Relaxed structures: Fm-3m Cu(110) on Pnma MoO3(100)

3 cells of Cu(110) on 2 of MoO3(100), with [001] along [010]; the film is strained by +3.3% and +3.0% in the plane and −1.8% along its normal. The learned potential PET-MAD placed the film on the substrate, for up to three pairs of terminations. DFT then relaxed up to 6 Å on each side of the interface, with the rest of the substrate held and the rest of the film rigid, and the same atoms of each slab alone.

The interface (Cu30Mo12O36), relaxed in r2SCAN+rVV10:
78
Lattice="3.6869 0 0 0 7.8029 0 0 0 46.08" pbc="T T F"
O 0.919 0.112 6.83
O 0.919 4.014 6.83
Mo 0.919 0.282 8.486
Mo 0.919 4.184 8.486
O 0.918 2.015 8.703
O 0.918 5.917 8.703
O 2.762 3.886 9.027
O 2.762 7.787 9.027
O 0.917 0.001 10.864
O 0.917 3.903 10.864
O 2.76 1.88 11.164
O 2.76 5.781 11.164
Mo 2.764 3.609 11.392
Mo 2.764 7.51 11.392
O 2.765 3.767 13.057
O 2.765 7.669 13.057
O 0.922 1.817 13.652
O 0.922 5.718 13.652
Mo 0.922 1.651 15.318
Mo 0.922 5.553 15.318
O 0.922 3.819 15.54
O 0.922 7.721 15.54
O 2.765 1.95 15.848
O 2.765 5.852 15.848
O 0.922 1.951 17.668
O 0.922 5.853 17.668
O 2.765 0.082 17.977
O 2.765 3.984 17.977
Mo 2.765 2.25 18.199
Mo 2.765 6.152 18.199
O 2.765 2.085 19.865
O 2.765 5.986 19.865
O 0.922 0.134 20.46
O 0.922 4.035 20.46
Mo 0.921 0.324 22.119
Mo 0.921 4.221 22.123
O 0.921 2.052 22.325
O 0.921 5.95 22.317
O 2.765 0.035 22.66
O 2.764 3.942 22.681
O 0.92 7.762 24.39
O 0.923 3.894 24.451
O 2.766 1.953 24.845
O 2.762 5.81 24.901
Mo 2.764 7.658 24.932
Mo 2.766 3.768 24.999
O 2.764 0.019 26.652
O 2.762 3.821 26.783
Cu 2.757 2.535 28.37
Cu 2.756 5.079 28.365
Cu 2.756 7.701 28.499
Cu 0.913 1.231 29.583
Cu 0.913 3.802 29.597
Cu 0.913 6.376 29.575
Cu 2.756 2.494 30.791
Cu 2.756 5.11 30.788
Cu 2.756 7.701 30.841
Cu 0.912 1.203 32.077
Cu 0.912 3.803 32.068
Cu 0.912 6.4 32.075
Cu 2.755 2.499 33.273
Cu 2.755 5.105 33.272
Cu 2.755 7.702 33.292
Cu 0.911 1.2 34.547
Cu 0.911 3.801 34.547
Cu 0.911 6.402 34.547
Cu 2.755 2.501 35.767
Cu 2.755 5.102 35.767
Cu 2.755 7.703 35.767
Cu 0.912 1.201 36.971
Cu 0.912 3.802 36.971
Cu 0.912 6.403 36.971
Cu 2.754 2.497 38.271
Cu 2.754 5.098 38.271
Cu 2.754 7.699 38.271
Cu 0.91 1.194 39.347
Cu 0.91 3.795 39.347
Cu 0.91 6.396 39.347

The strained slab of Fm-3m Cu(110) alone (Cu30), relaxed in r2SCAN+rVV10:
30
Lattice="3.6869 0 0 0 7.8029 0 0 0 24" pbc="T T F"
Cu 2.744 2.478 6.529
Cu 2.744 5.079 6.529
Cu 2.744 7.68 6.529
Cu 0.901 1.178 7.603
Cu 0.901 3.779 7.603
Cu 0.901 6.38 7.603
Cu 2.744 2.479 8.904
Cu 2.744 5.08 8.904
Cu 2.744 7.681 8.904
Cu 0.901 1.179 10.12
Cu 0.901 3.78 10.12
Cu 0.901 6.381 10.12
Cu 2.744 2.479 11.357
Cu 2.744 5.08 11.357
Cu 2.744 7.681 11.357
Cu 0.901 1.179 12.612
Cu 0.901 3.78 12.612
Cu 0.901 6.381 12.612
Cu 2.744 2.48 13.832
Cu 2.744 5.081 13.832
Cu 2.744 7.682 13.832
Cu 0.901 1.179 15.036
Cu 0.901 3.78 15.036
Cu 0.901 6.381 15.036
Cu 2.743 2.476 16.336
Cu 2.743 5.077 16.336
Cu 2.743 7.678 16.336
Cu 0.899 1.173 17.412
Cu 0.899 3.774 17.412
Cu 0.899 6.375 17.412
